Relaxed surfaces of Ge2Se3S (I41/acd)

Miller indices refer to the conventional cell with roughly a = 11.4 Å, c = 19.5 Å. A slab's termination, or an adsorbate's site, needn't be the most stable one. Unless it was free, the lattice is the bulk crystal's, which may come from another functional.

A (112) slab (32 Ge, 16 S and 48 Se atoms), relaxed in r2SCAN+rVV10 with the first 26 atoms held:
96
Lattice="12.6415 0 0 0 16.3433 0 0 0 26.328" pbc="T T F"
Ge 6.644 2.331 10.944
Ge 0.323 14.013 10.944
Ge 1.754 2.331 12.795
Ge 8.075 14.013 12.795
S 6.28 2.417 13.143
S 12.601 13.927 13.143
Se 12.072 2.043 13.185
Se 5.751 6.129 13.185
Se 12.072 10.215 13.185
Se 5.751 14.3 13.185
Se 3.002 0.365 13.252
Se 9.352 4.451 13.277
Se 3.032 11.892 13.277
Se 9.323 15.978 13.252
Se 2.657 4.3 13.719
S 12.118 6.502 13.713
Se 2.627 7.957 13.694
Se 8.948 8.386 13.694
S 5.797 9.841 13.713
Se 8.978 12.043 13.719
Ge 7.098 4.33 13.948
Ge 0.777 12.014 13.948
Ge 10.008 6.416 14.433
Ge 6.726 7.928 14.387
Ge 0.405 8.416 14.387
Ge 3.687 9.927 14.433
Se 11.813 6.822 6.784
Se 5.492 9.522 6.784
Se 8.238 3.796 6.988
Se 1.917 12.547 6.988
Se 4.474 2.421 7.053
Se 10.795 13.923 7.053
Se 1.472 6.638 7.178
Se 7.793 9.705 7.178
Se 7.481 0.016 7.27
S 10.81 1.419 7.328
S 4.489 14.925 7.328
Se 1.16 16.327 7.27
Se 2.532 4.191 7.496
Se 8.853 12.153 7.496
Ge 5.956 4.476 7.633
Ge 12.277 11.867 7.633
Ge 8.753 1.831 8.091
Ge 2.432 14.512 8.091
Ge 5.344 0.447 8.181
Ge 11.665 15.897 8.181
Ge 11.237 6.577 9.091
Ge 4.916 9.766 9.091
S 9.02 6.551 9.379
Ge 1.745 7.777 9.422
Ge 8.066 8.567 9.422
S 2.7 9.792 9.379
Ge 1.613 4.31 9.713
Ge 7.934 12.033 9.713
Se 11.874 4.435 9.89
Se 5.553 11.908 9.89
Se 5.827 4.327 10.096
Se 5.921 7.899 10.119
Se 12.242 8.444 10.119
Se 12.148 12.016 10.096
Se 5.291 0.409 10.517
Se 8.929 1.925 10.458
Se 2.608 14.419 10.458
Se 11.611 15.935 10.517
S 2.117 2.342 10.579
S 8.438 14.001 10.579
Se 2.742 6.14 10.763
Se 9.062 10.203 10.763
Ge 12.147 1.774 15.549
Ge 5.826 14.57 15.549
Ge 2.764 0.218 15.589
Ge 9.085 16.125 15.589
Ge 2.537 3.822 16.068
Ge 8.858 12.521 16.068
S 10.022 1.706 16.242
Se 6.716 3.927 16.215
Se 0.395 12.416 16.215
S 3.701 14.638 16.242
Se 6.862 0.224 16.27
Se 0.541 16.119 16.27
Se 0.249 3.687 16.723
Se 6.57 12.657 16.723
Se 3.805 1.963 16.796
Se 9.992 6.101 16.829
Se 6.579 7.927 16.753
Se 0.258 8.416 16.753
Se 3.672 10.243 16.829
Se 10.126 14.38 16.796
S 3.104 5.662 17.175
Ge 7.658 5.824 17.205
Ge 1.337 10.519 17.205
S 9.425 10.682 17.175
Ge 4.769 6.721 18.409
Ge 11.089 9.622 18.409
S 6.761 5.598 19.184
S 0.44 10.745 19.184

A (101) slab (32 Ge, 16 S and 48 Se atoms), relaxed in r2SCAN+rVV10:
96
Lattice="11.5565 0 0 -5.7782 11.2436 0 0 0 36.0027" pbc="T T F"
Se 2.38 3.443 6.963
Ge 3.765 1.744 7.682
Se -2.973 10.915 7.936
S 0.007 5.374 8.572
Se 5.63 2.318 8.904
Ge 1.346 3.698 9.141
Se -2.46 7.669 9.427
Se 0.052 1.832 9.758
Ge 1.755 0.216 10.069
Se 8.708 3.835 10.345
Ge -1.416 5.723 10.273
S 0.753 9.647 10.393
S 6.262 9.727 10.606
Se 2.889 4.458 10.757
Ge 4.362 2.604 10.946
Ge -3.963 8.027 11.209
Se 5.889 6.395 11.408
Se 3.38 0.593 11.716
Se 9.044 0.521 11.912
Ge 7.224 4.567 12.052
Se -0.097 6.081 12.176
Ge 1.733 9.945 12.224
S 5.829 2.896 12.58
Se 2.933 7.953 12.834
Se -2.948 8.58 13.264
S 0.008 2.371 13.498
Ge -1.817 6.545 13.742
Se 0.121 10.496 13.912
Ge 10.12 0.727 13.992
Se 8.279 4.741 14.158
Se 2.461 4.665 14.381
Se 5.661 10.133 14.654
Ge 3.952 8.495 14.879
Ge 1.413 2.694 15.195
Se 2.902 0.852 15.308
S -0.54 6.798 15.538
S 5.26 6.801 15.547
Se 8.674 1.477 15.718
Ge 1.41 10.868 15.825
Ge 3.971 5.091 16.142
Se 5.674 3.461 16.385
Se 2.49 8.934 16.674
Se -3.305 8.833 16.893
Ge 4.386 1.589 17.008
Se 0.107 3.025 17.124
Ge -1.831 7.056 17.344
S 0.019 11.205 17.545
Se 8.66 4.993 17.811
Se 2.896 5.616 18.192
S 5.759 10.648 18.458
Ge 1.831 3.553 18.659
Se -0.107 7.584 18.879
Ge -4.386 9.021 18.995
Se 3.305 1.777 19.109
Se 9.067 1.676 19.329
Se 5.882 7.148 19.617
Ge 7.586 5.518 19.861
Ge 4.368 10.984 20.178
Se 2.882 9.132 20.285
S 0.54 3.811 20.465
S 6.297 3.808 20.456
Se -2.902 9.758 20.694
Ge -1.413 7.915 20.808
Ge 7.605 2.114 21.124
Se 5.896 0.477 21.349
Se -2.461 5.944 21.621
Se 3.278 5.868 21.845
Ge 1.437 9.882 22.011
Se 11.436 0.113 22.091
Ge 1.817 4.064 22.261
S -0.008 8.238 22.505
Se 2.948 2.029 22.739
Se 8.624 2.656 23.169
S 5.727 7.713 23.422
Ge 9.824 0.664 23.779
Se 0.097 4.528 23.827
Ge 4.332 6.042 23.95
Se 2.513 10.088 24.09
Se -3.38 10.016 24.287
Se 5.667 4.214 24.594
Ge 3.963 2.582 24.793
Ge 7.194 8.005 25.057
Se -2.889 6.152 25.245
S 5.295 0.882 25.396
S 10.803 0.963 25.61
Ge 1.416 4.886 25.729
Se 2.849 6.774 25.658
Ge -1.755 10.393 25.934
Se -0.052 8.778 26.245
Se 2.46 2.941 26.575
Ge -1.346 6.911 26.862
Se 5.927 8.292 27.099
S -0.007 5.235 27.43
Se -2.805 10.938 28.066
Ge -3.765 8.866 28.321
Se -2.38 7.166 29.04

A (101) slab (32 Ge, 16 S and 48 Se atoms), relaxed in r2SCAN+rVV10:
96
Lattice="11.5565 0 0 -5.7782 11.2436 0 0 0 36.0027" pbc="T T F"
Se 2.398 3.462 6.952
Ge 3.823 1.734 7.576
Se -2.975 10.923 7.925
S 0.024 5.396 8.568
Se 5.646 2.314 8.895
Ge 1.372 3.71 9.11
Se -2.434 7.692 9.428
Se 0.072 1.853 9.743
Ge 1.78 0.237 10.036
Se 8.719 3.854 10.341
Ge -1.399 5.736 10.263
S 0.741 9.617 10.428
S 6.282 9.755 10.613
Se 2.903 4.474 10.737
Ge 4.379 2.622 10.907
Ge -3.947 8.053 11.2
Se 5.905 6.42 11.392
Se 3.382 0.63 11.705
Se 9.036 0.52 11.914
Ge 7.227 4.585 12.039
Se -0.087 6.08 12.179
Ge 1.734 9.948 12.258
S 5.83 2.921 12.563
Se 2.922 7.952 12.857
Se -2.93 8.591 13.262
S 0.004 2.372 13.494
Ge -1.811 6.552 13.738
Se 0.112 10.509 13.927
Ge 10.121 0.727 13.991
Se 8.276 4.756 14.151
Se 2.467 4.658 14.372
Se 5.663 10.133 14.65
Ge 3.954 8.499 14.894
Ge 1.412 2.694 15.19
Se 2.899 0.851 15.315
S -0.532 6.797 15.538
S 5.258 6.801 15.551
Se 8.674 1.483 15.717
Ge 1.409 10.874 15.838
Ge 3.966 5.09 16.14
Se 5.673 3.464 16.392
Se 2.494 8.944 16.69
Se -3.301 8.828 16.886
Ge 4.382 1.594 17.014
Se 0.105 3.028 17.119
Ge -1.825 7.055 17.341
S 0.017 11.212 17.555
Se 8.667 4.992 17.813
Se 2.89 5.617 18.189
S 5.761 10.641 18.448
Ge 1.825 3.554 18.661
Se -0.105 7.581 18.883
Ge -4.382 9.016 18.989
Se 3.301 1.781 19.116
Se 9.063 1.665 19.313
Se 5.884 7.145 19.611
Ge 7.59 5.52 19.863
Ge 4.369 10.979 20.165
Se 2.883 9.127 20.286
S 0.532 3.812 20.464
S 6.298 3.808 20.452
Se -2.899 9.759 20.688
Ge -1.412 7.915 20.812
Ge 7.602 2.11 21.108
Se 5.894 0.477 21.353
Se -2.467 5.951 21.631
Se 3.28 5.853 21.852
Ge 1.436 9.882 22.011
Se 11.444 0.101 22.075
Ge 1.811 4.057 22.265
S -0.004 8.238 22.508
Se 2.93 2.018 22.74
Se 8.635 2.657 23.145
S 5.726 7.689 23.44
Ge 9.822 0.661 23.744
Se 0.087 4.529 23.823
Ge 4.33 6.024 23.963
Se 2.52 10.089 24.089
Se -3.382 9.98 24.298
Se 5.651 4.189 24.611
Ge 3.947 2.557 24.802
Ge 7.178 7.987 25.096
Se -2.903 6.135 25.265
S 5.275 0.854 25.39
S 10.815 0.992 25.574
Ge 1.399 4.873 25.74
Se 2.838 6.756 25.661
Ge -1.78 10.372 25.966
Se -0.072 8.756 26.26
Se 2.434 2.917 26.574
Ge -1.372 6.899 26.893
Se 5.91 8.295 27.107
S -0.024 5.213 27.435
Se -2.803 10.93 28.078
Ge -3.823 8.875 28.426
Se -2.398 7.148 29.051

A (112) slab (32 Ge, 16 S and 48 Se atoms), relaxed in r2SCAN+rVV10:
96
Lattice="12.6415 0 0 0 16.3433 0 0 0 24.518" pbc="T T F"
S 5.2 5.591 6.751
S 11.521 10.752 6.751
Se 4.734 1.937 7.172
Se 8.258 3.643 7.24
Se 1.937 12.7 7.24
Se 11.055 14.407 7.172
Se 11.173 5.804 7.301
Se 4.853 10.54 7.301
Ge 0.833 5.84 7.416
Se 2.006 7.813 7.369
Se 8.327 8.53 7.369
Ge 7.154 10.503 7.416
Ge 5.943 3.934 7.771
Ge 12.264 12.409 7.771
Se 1.611 0.275 7.931
S 11.1 1.732 7.912
S 4.779 14.611 7.912
Se 7.932 16.068 7.931
Se 1.932 3.946 8.074
Se 8.252 12.398 8.074
Ge 5.675 0.236 8.486
Ge 8.944 1.784 8.494
Ge 2.623 14.559 8.494
Ge 11.995 16.107 8.486
Ge 10.99 6.379 9.672
Ge 1.571 8.046 9.725
Ge 7.892 8.297 9.725
Ge 4.669 9.965 9.672
Se 5.589 7.848 10.122
Se 11.91 8.496 10.122
Se 5.643 4.32 10.15
S 8.817 6.324 10.212
S 2.496 10.019 10.212
Se 11.964 12.023 10.15
Ge 1.333 4.413 10.378
Ge 7.654 11.931 10.378
Se 5.349 0.413 10.826
Se 11.67 15.93 10.826
Se 8.89 2.126 10.859
Se 11.678 4.483 10.906
Se 5.358 11.861 10.906
Se 2.57 14.218 10.859
S 2.213 2.546 11.143
Se 2.486 6.366 11.118
Se 8.807 9.978 11.118
S 8.534 13.797 11.143
Ge 6.559 2.421 11.155
Ge 0.239 13.922 11.155
Ge 1.838 2.421 13.363
S 6.184 2.546 13.375
Se 5.911 6.366 13.4
Se 12.232 9.978 13.4
S 12.505 13.797 13.375
Ge 8.159 13.922 13.363
Se 9.361 4.483 13.612
Se 3.04 11.861 13.612
Se 3.049 0.413 13.692
Se 12.149 2.126 13.659
Se 5.828 14.218 13.659
Se 9.369 15.93 13.692
Ge 7.065 4.413 14.14
Ge 0.744 11.931 14.14
S 12.222 6.324 14.306
S 5.901 10.019 14.306
Se 2.754 4.32 14.368
Se 2.809 7.848 14.396
Se 9.129 8.496 14.396
Se 9.075 12.023 14.368
Ge 10.049 6.379 14.846
Ge 6.826 8.046 14.793
Ge 0.506 8.297 14.793
Ge 3.729 9.965 14.846
Ge 2.723 0.236 16.032
Ge 12.095 1.784 16.024
Ge 5.774 14.559 16.024
Ge 9.044 16.107 16.032
Se 6.466 3.946 16.444
Se 0.145 12.398 16.444
Se 6.786 0.275 16.587
S 9.939 1.732 16.606
S 3.618 14.611 16.606
Se 0.465 16.068 16.587
Ge 2.454 3.934 16.746
Ge 8.775 12.409 16.746
Ge 7.564 5.84 17.102
Se 6.392 7.813 17.149
Se 0.071 8.53 17.149
Ge 1.244 10.503 17.102
Se 9.866 5.804 17.217
Se 3.545 10.54 17.217
Se 3.664 1.937 17.346
Se 0.14 3.643 17.278
Se 6.46 12.7 17.278
Se 9.984 14.407 17.346
S 3.198 5.591 17.767
S 9.518 10.752 17.767

A (112) slab (32 Ge, 16 S and 48 Se atoms), relaxed in r2SCAN+rVV10:
96
Lattice="12.6415 0 0 0 16.3433 0 0 0 24.518" pbc="T T F"
S 5.172 5.618 6.896
S 11.493 10.725 6.896
Se 4.694 1.963 7.228
Se 11.015 14.38 7.228
Se 8.223 3.673 7.313
Se 11.089 5.895 7.346
Se 4.768 10.449 7.346
Se 1.902 12.67 7.313
Ge 0.757 5.881 7.359
Se 1.956 7.849 7.415
Se 8.276 8.495 7.415
Ge 7.078 10.462 7.359
Se 1.571 0.262 7.887
S 11.06 1.719 7.887
Ge 5.916 3.926 7.885
Ge 12.237 12.417 7.885
S 4.739 14.625 7.887
Se 7.892 16.081 7.887
Se 1.823 3.949 7.997
Se 8.144 12.395 7.997
Ge 5.647 0.234 8.496
Ge 8.915 1.775 8.508
Ge 2.594 14.568 8.508
Ge 11.967 16.109 8.496
Ge 10.976 6.381 9.729
Ge 4.655 9.963 9.729
Ge 1.583 8.01 9.78
Ge 7.904 8.334 9.78
Se 5.638 4.284 10.257
Ge 1.313 4.359 10.325
Se 5.62 7.886 10.259
Se 11.941 8.457 10.259
Ge 7.634 11.985 10.325
Se 11.959 12.06 10.257
S 8.827 6.381 10.353
S 2.506 9.962 10.353
Se 5.347 0.37 10.84
Se 11.668 15.973 10.84
Se 8.89 2.066 10.875
Se 11.666 4.44 10.89
Se 5.346 11.903 10.89
Se 2.57 14.278 10.875
S 2.167 2.467 11.076
Se 2.518 6.269 11.081
Se 8.839 10.074 11.081
S 8.487 13.876 11.076
Ge 6.566 2.367 11.216
Ge 0.245 13.977 11.216
Ge 1.832 2.367 13.302
Ge 8.152 13.977 13.302
S 6.231 2.467 13.442
Se 5.879 6.269 13.437
Se 12.2 10.074 13.437
S 12.552 13.876 13.442
Se 12.149 2.066 13.643
Se 9.373 4.44 13.627
Se 3.052 11.903 13.627
Se 5.828 14.278 13.643
Se 3.05 0.37 13.678
Se 9.371 15.973 13.678
Ge 7.084 4.359 14.193
S 12.212 6.381 14.165
S 5.892 9.962 14.165
Ge 0.764 11.985 14.193
Se 2.76 4.284 14.261
Se 2.777 7.886 14.259
Se 9.098 8.457 14.259
Se 9.08 12.06 14.261
Ge 6.814 8.01 14.737
Ge 0.494 8.334 14.737
Ge 10.063 6.381 14.789
Ge 3.743 9.963 14.789
Ge 2.751 0.234 16.022
Ge 12.124 1.775 16.01
Ge 5.803 14.568 16.01
Ge 9.072 16.109 16.022
Se 6.575 3.949 16.521
Se 0.254 12.395 16.521
Se 6.826 0.262 16.631
S 9.979 1.719 16.631
Ge 2.481 3.926 16.633
Ge 8.802 12.417 16.633
S 3.658 14.625 16.631
Se 0.506 16.081 16.631
Se 6.442 7.849 17.103
Se 0.121 8.495 17.103
Se 0.174 3.673 17.205
Ge 7.64 5.881 17.159
Se 9.95 5.895 17.171
Se 3.63 10.449 17.171
Ge 1.32 10.462 17.159
Se 6.495 12.67 17.205
Se 3.704 1.963 17.29
Se 10.025 14.38 17.29
S 3.225 5.618 17.622
S 9.546 10.725 17.622

A (100) slab (32 Ge, 16 S and 48 Se atoms), relaxed in r2SCAN+rVV10 with the first 32 atoms held:
96
Lattice="11.5565 0 0 0 19.2905 0 0 0 25.4565" pbc="T T F"
Se 11.45 2.392 10.356
Se 0.107 7.253 10.356
Se 5.885 12.037 10.356
Se 5.672 16.899 10.356
Ge 7.192 3.678 11.014
Ge 4.365 5.967 11.014
Ge 10.143 13.323 11.014
Ge 1.414 15.612 11.014
Ge 9.736 1.144 11.421
Ge 1.82 8.501 11.421
Ge 7.599 10.79 11.421
Ge 3.958 18.146 11.421
S 5.778 4.823 12.307
S 0 14.468 12.307
Se 8.258 2.431 12.728
Se 3.299 7.215 12.728
Se 9.077 12.076 12.728
Se 2.479 16.86 12.728
S 5.25 0 12.835
S 11.028 0 12.835
S 0.528 9.645 12.835
S 6.307 9.645 12.835
Se 2.479 2.431 12.942
Se 9.077 7.215 12.942
Se 3.299 12.076 12.942
Se 8.258 16.86 12.942
S 0 4.823 13.363
S 5.778 14.468 13.363
Ge 3.958 1.144 14.249
Ge 7.599 8.501 14.249
Ge 1.82 10.79 14.249
Ge 9.736 18.146 14.249
S 3.524 10.085 6.632
S 8.032 18.851 6.632
S 11.318 9.966 6.833
S 0.239 18.97 6.833
Se 1.667 11.209 6.948
Se 9.889 17.726 6.948
Se 9.237 2.477 7.213
Se 2.32 7.169 7.213
Se 8.388 12.1 7.177
Se 3.169 16.836 7.177
S 5.778 14.468 7.579
S 0 4.823 7.651
Ge 7.888 1.015 8.446
Ge 3.668 8.631 8.446
Ge 10.009 10.904 8.461
Ge 1.547 18.031 8.461
Ge 7.207 13.299 8.862
Ge 4.349 15.636 8.862
Ge 10.136 3.741 8.951
Ge 1.42 5.905 8.951
Se 6.04 2.256 9.411
Se 5.517 7.389 9.411
Se 0.033 12.251 9.55
Se 11.523 16.685 9.55
Se 2.713 0.278 9.904
Se 8.844 9.367 9.904
Se 2.92 4.395 9.983
Se 8.637 5.25 9.983
Se 2.948 14.097 9.985
Se 8.609 14.839 9.985
Se 2.833 10.094 10.083
Se 8.724 18.842 10.083
Ge 1.416 3.677 14.662
Ge 10.14 5.968 14.662
Ge 4.3 13.422 14.656
Ge 7.257 15.514 14.656
Se 0.026 12.07 15.174
Se 11.53 16.866 15.174
Se 5.684 2.395 15.303
Se 5.873 7.251 15.303
Se 8.843 13.935 15.506
Se 2.714 15.001 15.506
Se 8.667 4.458 15.756
Se 2.89 5.187 15.756
Se 8.55 10.038 15.752
Se 3.006 18.897 15.752
Se 8.744 0.042 15.998
Se 2.813 9.604 15.998
Se 0.141 2.366 16.145
Se 11.416 7.279 16.145
Se 5.279 12.341 16.473
Se 6.278 16.595 16.473
Ge 1.404 13.353 16.584
Ge 10.153 15.583 16.584
Ge 4.368 3.658 16.792
Ge 7.189 5.988 16.792
Ge 1.833 1.079 17.207
Ge 9.724 8.566 17.207
Ge 3.161 11.575 17.422
Ge 8.395 17.36 17.422
S 0 14.468 17.955
S 5.778 4.823 18.084
Se 3.331 2.381 18.497
Se 8.225 7.265 18.497

A (301) slab (48 Ge, 24 S and 72 Se atoms), relaxed in r2SCAN+rVV10 with the first 86 atoms held:
144
Lattice="11.5565 0 0 -5.7782 29.5071 0 0 0 29.7378" pbc="T T F"
Ge 7.192 15.519 11.212
S 0 24.109 11.609
Se -2.479 26.537 11.664
Ge 3.958 20.328 11.757
Se 5.672 11.724 11.962
Se 8.667 13.819 11.962
S -5.25 28.941 12.036
S 0.528 28.941 12.036
Se 2.889 14.557 12.109
Se -0.107 16.652 12.11
Ge 9.736 8.047 12.314
Se 3.299 1.839 12.407
S 5.778 4.267 12.462
Se 9.077 1.797 12.616
Ge 1.414 22.733 12.652
Ge 3.958 10.292 12.762
Ge 1.414 12.856 12.86
Se 5.885 16.491 12.914
Se 2.889 18.548 12.906
Se 5.672 21.343 13.047
Se -2.889 19.286 13.054
Ge -1.414 24.978 13.101
Ge -3.958 27.542 13.198
Se 8.258 6.53 13.344
Ge -1.414 15.101 13.308
S 0 4.06 13.498
Ge 7.599 0.28 13.646
Se 2.479 6.488 13.553
S -0.528 8.893 13.925
S 5.25 8.893 13.925
Se 0.107 21.182 13.85
Se -2.889 23.277 13.851
Se 2.889 24.015 13.998
Se 5.885 26.11 13.999
Ge 7.599 17.506 14.203
Se 2.479 11.297 14.296
S 0 13.725 14.351
Ge 10.143 2.685 14.541
Se 8.258 11.256 14.505
Ge 1.82 19.75 14.651
Ge 4.365 22.315 14.748
Se -0.107 25.95 14.802
Se 2.889 28.006 14.795
Se 5.885 1.294 14.935
Se -2.889 28.745 14.943
Ge 1.414 4.929 14.989
Ge 3.958 7.494 15.087
Se -2.479 15.988 15.233
Ge -4.365 24.559 15.197
S 5.778 13.519 15.387
Se 3.299 15.947 15.442
Ge -1.82 9.738 15.535
Se -0.107 1.134 15.739
Se 2.889 3.229 15.74
S 0.528 18.351 15.813
S 6.307 18.351 15.813
Se 8.667 3.967 15.887
Se 5.672 6.062 15.887
Ge -1.82 26.964 16.092
Se 3.299 20.756 16.185
S 5.778 23.184 16.24
Ge 7.192 12.143 16.43
Se -2.479 20.714 16.394
Ge 3.958 29.209 16.54
Ge 7.192 2.266 16.637
Se 0.107 5.901 16.691
Se 8.667 7.958 16.684
Se 2.889 8.696 16.831
Se -0.107 10.753 16.824
Ge 4.365 14.388 16.878
Ge 1.82 16.952 16.975
Ge 4.365 4.511 17.085
Se -3.299 25.447 17.121
S 0 22.977 17.276
Se 2.479 25.405 17.331
Ge 7.599 19.197 17.424
Se 5.885 10.592 17.628
Se 2.889 12.687 17.628
S -0.528 27.81 17.702
S 5.25 27.81 17.702
Se 8.667 13.425 17.776
Se 0.107 15.52 17.776
Ge 1.82 6.916 17.981
Se 8.258 0.707 18.073
S 5.778 3.135 18.128
Ge -1.414 11.725 18.526
Se 2.386 2.88 6.953
S -0.05 5.215 7.822
Se 9.056 7.715 7.891
Ge 3.743 1.589 8.267
Ge 1.302 3.862 8.918
Se 3.274 12.367 8.851
Se -2.912 29.167 9.143
Se 5.621 2.52 9.194
Ge 10.044 6.156 9.288
Ge 7.408 8.912 9.279
S 5.765 14.647 9.715
Se -3.294 17.07 9.788
Ge 1.883 10.94 10.032
Se 0.035 2.261 10.083
Se 8.647 4.404 10.067
Se 2.852 5.126 10.17
Se 5.878 7.196 10.171
S 4.981 19.328 10.179
Ge 4.374 13.285 10.788
Se 2.433 21.83 10.752
Ge 1.757 0.888 10.938
Ge 4.321 3.471 11.025
Se -0.13 7.026 10.995
Se 2.927 9.089 10.971
Se 0.071 11.879 11.148
Se 8.652 9.794 11.204
Ge -1.801 18.115 11.3
Ge 7.162 5.717 11.398
Ge -1.396 21.553 18.331
Ge 7.529 9.068 18.468
Se -2.884 17.431 18.54
Se 5.727 15.386 18.613
Se 5.909 20.232 18.732
Ge 1.463 23.777 18.715
Se 2.885 18.153 18.78
Ge 4.022 26.359 18.798
Ge 1.378 13.939 18.938
Se 3.334 5.406 18.989
S 6.519 7.586 19.578
S 0.79 7.922 19.558
Ge 3.808 16.206 19.576
Se -0.106 20.054 19.561
Se 2.935 22.116 19.562
Se 5.745 24.981 19.649
Se -2.882 22.86 19.662
Se 9.093 10.159 19.928
S 0.006 12.595 20.03
Ge -1.708 18.453 20.366
Ge 7.284 21.104 20.442
Se 0.163 24.714 20.552
Se 2.9 27.589 20.59
Ge 4.482 23.381 20.817
Se 2.536 14.845 20.892
S -0.696 16.969 21.435
Ge 2.049 25.65 21.458
Se -3.274 19.529 21.843
S 5.837 22.021 21.916
Se 3.408 24.362 22.78

A (100) slab (32 Ge, 16 S and 48 Se atoms), relaxed in r2SCAN+rVV10:
96
Lattice="11.5565 0 0 0 19.2905 0 0 0 25.4565" pbc="T T F"
S 10.775 0.274 6.942
S 6.56 9.92 6.942
Se 2.459 2.36 7.063
Se 9.143 7.326 7.055
Se 3.319 12.005 7.063
Se 8.192 16.972 7.055
S 0.009 4.831 7.438
S 5.769 14.476 7.438
Ge 7.53 8.647 8.259
Ge 9.805 18.292 8.259
Ge 3.746 1.322 8.643
Ge 2.032 10.967 8.643
Ge 10.116 6.003 8.706
Ge 7.218 15.648 8.706
Ge 1.344 3.683 8.776
Ge 4.434 13.328 8.776
Se 5.932 7.206 9.346
Se 11.403 16.851 9.346
Se 5.664 2.325 9.395
Se 0.114 11.97 9.395
Se 8.696 4.406 9.746
Se 2.905 5.191 9.728
Se 8.639 14.051 9.746
Se 2.873 14.836 9.728
Se 2.959 9.253 9.847
Se 2.819 18.899 9.847
Se 8.656 0.343 9.917
Se 8.678 9.988 9.917
Se 0.06 2.39 10.259
Se 11.453 7.167 10.278
Se 5.718 12.036 10.259
Se 5.882 16.813 10.278
Ge 7.213 5.933 10.805
Ge 10.122 15.578 10.805
Ge 4.332 3.709 10.892
Ge 1.446 13.354 10.892
Ge 9.735 8.447 11.31
Ge 7.6 18.092 11.31
Ge 1.738 1.161 11.377
Ge 4.041 10.806 11.377
S 5.844 4.732 12.136
S 11.491 14.377 12.136
Se 3.309 2.42 12.601
Se 8.285 7.087 12.59
Se 2.469 12.066 12.601
Se 9.05 16.732 12.59
S 5.286 9.527 12.677
S 0.492 19.172 12.677
S 11.064 9.527 12.779
S 6.27 19.172 12.779
Se 9.087 2.42 12.855
Se 2.507 7.087 12.867
Se 8.247 12.066 12.855
Se 3.272 16.732 12.867
S 0.066 4.732 13.321
S 5.712 14.377 13.321
Ge 7.516 1.161 14.08
Ge 3.956 8.447 14.146
Ge 9.819 10.806 14.08
Ge 1.822 18.092 14.146
Ge 10.11 3.709 14.564
Ge 7.225 13.354 14.564
Ge 1.435 5.933 14.651
Ge 4.343 15.578 14.651
Se 5.838 2.39 15.197
Se 5.675 7.167 15.179
Se 11.496 12.036 15.197
Se 0.103 16.813 15.179
Se 2.878 0.343 15.54
Se 2.9 9.988 15.54
Se 8.737 9.253 15.609
Se 8.598 18.899 15.609
Se 2.918 4.406 15.711
Se 8.683 5.191 15.729
Se 2.86 14.051 15.711
Se 8.651 14.836 15.729
Se 11.442 2.325 16.062
Se 0.154 7.206 16.11
Se 5.893 11.97 16.062
Se 5.624 16.851 16.11
Ge 7.123 3.683 16.681
Ge 10.212 13.328 16.681
Ge 9.524 1.322 16.814
Ge 4.338 6.003 16.751
Ge 7.81 10.967 16.814
Ge 1.44 15.648 16.751
Ge 1.752 8.647 17.198
Ge 4.027 18.292 17.198
S 5.788 4.831 18.019
S 11.547 14.476 18.019
Se 8.238 2.36 18.394
Se 3.364 7.326 18.401
Se 9.097 12.005 18.394
Se 2.414 16.972 18.401
S 4.997 0.274 18.514
S 0.782 9.92 18.514
